Relaxed structures from a DFT study of ZrCl4 adsorbed on fluorinated bixbyite In2O3(111), with 3.4 bridging F per nm²

They can include metastable forms and reference structures, such as a clean host or a free molecule. Learned potentials proposed many of the starting structures, and made any amorphous part.

A slab (Cl4F12In48O66Zr), relaxed in r2SCAN+rVV10 with the first 43 atoms held:
131
Lattice="14.3236 0 0 -7.1618 12.4046 0 0 0 30" pbc="T T F"
F 4.151 0.143 5.001
F 12.12 3.526 5
F 5.206 8.733 5
F -0.077 6.39 5.285
F 1.662 9.144 5.285
F -1.592 9.274 5.285
O 3.451 6.006 5.653
O -3.689 6.41 5.653
O 0.231 12.391 5.653
O 8.844 3.03 5.839
O 5.36 3.228 5.839
O 7.274 6.145 5.839
O 10.521 0.148 5.889
O 2.026 3.216 5.889
O 8.93 9.039 5.889
In -1.907 5.341 6.19
In 3.485 8.084 6.189
In -1.586 11.382 6.19
In 3.672 1.929 6.34
In 7.034 1.99 6.258
In 10.812 2.217 6.339
In 9.079 5.097 6.258
In 5.365 5.315 6.258
In 6.994 8.256 6.339
In -0.003 8.269 6.433
In 1.715 5.209 6.535
In -3.512 8.311 6.535
In 1.789 11.287 6.535
In 0.351 2.24 6.654
In -5.401 10.977 6.654
In 5.042 11.591 6.654
O 1.878 0.639 6.799
O 12.827 1.309 6.797
O 6.772 10.455 6.797
O -0.246 4.362 7.107
O 3.502 10.012 7.106
O -3.265 10.432 7.107
O 5.278 0.785 7.202
O 11.001 4.179 7.202
O 5.2 7.438 7.201
O -1.668 7.31 7.318
O 1.661 7.307 7.317
O -0.001 10.191 7.318
O 7.325 2.219 8.345
O 5.473 4.961 8.335
O 8.72 5.189 8.343
O 3.479 2.36 8.53
O 7.486 8.196 8.541
O 10.527 1.815 8.555
O 1.935 4.901 8.708
O -3.908 8.266 8.724
O 1.94 11.655 8.718
O 0.291 2.027 8.82
O -5.553 11.137 8.821
O 5.272 11.648 8.807
In 2.059 0.875 9.13
In 12.538 1.345 9.132
In 6.886 10.176 9.12
In 5.402 1.319 9.204
In 10.471 3.979 9.189
In 5.598 7.048 9.205
In 0.002 4.146 9.305
In -3.57 10.33 9.3
In 3.573 10.306 9.27
In 7.175 4.118 9.371
In 3.817 4.25 9.459
In 1.781 6.971 9.505
In 8.916 6.974 9.531
In -2.062 7.365 9.462
In 0.262 10.497 9.495
In 8.74 1.167 9.561
O -0.288 6.247 9.791
O 1.882 9.062 9.843
O -1.603 9.511 9.788
O -1.931 3.385 9.926
O 5.216 9.015 9.877
O -3.264 12.384 9.939
O 10.809 5.866 10.077
O 3.771 6.448 10.115
O 6.818 0.075 10.178
O 5.579 3.086 10.36
O 8.886 3.243 10.415
O 7.07 6.046 10.404
O 1.625 1.001 11.249
O 12.631 0.946 11.265
O 7.181 10.482 11.255
O 3.741 10.692 11.346
O 0.263 3.935 11.485
O 3.323 4.144 11.468
O -3.896 10.202 11.454
O 9.042 0.724 11.646
O 9.166 7.458 11.64
O -1.951 7.504 11.749
O 1.47 7.058 11.847
O 0.296 10.303 11.788
In -0.312 6.025 11.994
In 5.365 9.392 12.039
In -1.784 9.565 11.969
In 14.298 0.016 12.109
In -1.686 3.004 12.091
In 2.126 9.307 12.106
In -3.767 12.35 12.076
In 10.691 6.101 12.212
In 3.464 6.128 12.313
In 7.152 0.026 12.357
In 10.878 0.095 12.449
In 1.893 2.954 12.42
In 5.196 3.237 12.435
In 8.706 9.366 12.412
In 8.937 2.873 12.503
In 7.294 6.271 12.496
O 3.783 8.191 12.727
O 6.972 2.148 12.826
O -1.965 4.976 12.776
O 3.659 1.858 12.911
O 8.959 4.977 12.875
O 5.447 5.295 12.868
O 6.927 8.305 12.944
O -1.976 11.515 12.94
O 10.89 2.188 12.993
F -5.589 11.512 13.244
F 0.015 1.906 13.284
F 5.548 11.486 13.293
F 2.529 11.051 13.542
F 2.111 4.784 13.61
F -1.099 9.241 14.033
Cl -3.998 9.056 14.409
Zr -1.971 10.825 15.027
Cl 0.117 12.151 15.007
Cl -3.647 12.395 15.579
Cl -1.532 9.867 17.126

A slab (Cl4F12In48O66Zr), relaxed in r2SCAN+rVV10 with the first 43 atoms held:
131
Lattice="14.3236 0 0 -7.1618 12.4046 0 0 0 30" pbc="T T F"
F 4.151 0.143 5.001
F 12.12 3.526 5
F 5.206 8.733 5
F -0.077 6.39 5.285
F 1.662 9.144 5.285
F -1.592 9.274 5.285
O 3.451 6.006 5.653
O -3.689 6.41 5.653
O 0.231 12.391 5.653
O 8.844 3.03 5.839
O 5.36 3.228 5.839
O 7.274 6.145 5.839
O 10.521 0.148 5.889
O 2.026 3.216 5.889
O 8.93 9.039 5.889
In -1.907 5.341 6.19
In 3.485 8.084 6.189
In -1.586 11.382 6.19
In 3.672 1.929 6.34
In 7.034 1.99 6.258
In 10.812 2.217 6.339
In 9.079 5.097 6.258
In 5.365 5.315 6.258
In 6.994 8.256 6.339
In -0.003 8.269 6.433
In 1.715 5.209 6.535
In -3.512 8.311 6.535
In 1.789 11.287 6.535
In 0.351 2.24 6.654
In -5.401 10.977 6.654
In 5.042 11.591 6.654
O 1.878 0.639 6.799
O 12.827 1.309 6.797
O 6.772 10.455 6.797
O -0.246 4.362 7.107
O 3.502 10.012 7.106
O -3.265 10.432 7.107
O 5.278 0.785 7.202
O 11.001 4.179 7.202
O 5.2 7.438 7.201
O -1.668 7.31 7.318
O 1.661 7.307 7.317
O -0.001 10.191 7.318
O 7.313 2.241 8.327
O 5.465 4.94 8.322
O 8.723 5.213 8.331
O 10.559 1.843 8.538
O 3.483 2.34 8.528
O 7.449 8.224 8.531
O 1.927 4.87 8.71
O -3.907 8.275 8.711
O 1.967 11.649 8.702
O 0.287 2.042 8.845
O -5.561 11.137 8.834
O 5.259 11.655 8.83
In 6.873 10.188 9.137
In 2.063 0.873 9.15
In 5.424 1.284 9.209
In 12.541 1.356 9.153
In 10.483 4.027 9.201
In 5.573 7.068 9.202
In -0.011 4.16 9.332
In -3.578 10.328 9.315
In 3.567 10.34 9.308
In 7.163 4.133 9.367
In 8.753 1.197 9.469
In 3.829 4.216 9.452
In 1.797 6.92 9.47
In 8.89 6.989 9.47
In -2.057 7.387 9.472
In 0.267 10.483 9.475
O -0.302 6.24 9.818
O 1.894 9.036 9.774
O -1.61 9.536 9.799
O 5.179 9.045 9.922
O -3.26 12.373 9.927
O -1.934 3.406 9.974
O 6.88 0.042 10.133
O 10.83 5.896 10.131
O 3.792 6.404 10.102
O 5.6 3.043 10.378
O 8.879 3.299 10.367
O 7.016 6.049 10.372
O 1.664 0.98 11.283
O 12.644 0.951 11.289
O 7.152 10.485 11.28
O 3.308 4.063 11.442
O 9.121 0.841 11.476
O 9.047 7.532 11.48
O -3.9 10.216 11.515
O 3.615 10.663 11.509
O 0.194 3.994 11.605
O 1.568 6.961 11.708
O -1.918 7.572 11.734
O 0.365 10.178 11.832
In 2.108 9.071 11.974
In -1.777 9.645 11.998
In 14.322 0 12.138
In -1.685 3.027 12.119
In -0.302 6.11 12.056
In 5.338 9.406 12.09
In -3.654 12.349 12.093
In 10.594 6.296 12.247
In 3.51 6.043 12.303
In 0.165 12.388 12.33
In 10.837 0.177 12.449
In 8.691 9.353 12.422
In 1.894 2.932 12.459
In 8.939 2.934 12.454
In 5.232 3.151 12.457
In 7.247 6.292 12.457
O 3.796 8.126 12.748
O -1.78 11.597 12.741
O 8.915 5.035 12.757
O 7.04 2.092 12.87
O 5.455 5.224 12.854
O 3.663 1.835 13.006
O 10.899 2.275 12.993
O -2.059 5.074 13.013
O 6.901 8.312 12.982
F 0.069 1.852 13.284
F -5.579 11.43 13.315
F 5.494 11.51 13.308
F 2.223 4.744 13.634
F 1.959 11.908 13.639
Cl -3.946 8.144 14.151
Cl -0.183 6.999 14.452
F 10.475 4.825 15.136
Zr -2.014 5.296 15.16
Cl -0.824 3.359 15.688
Cl -2.11 6.552 17.155
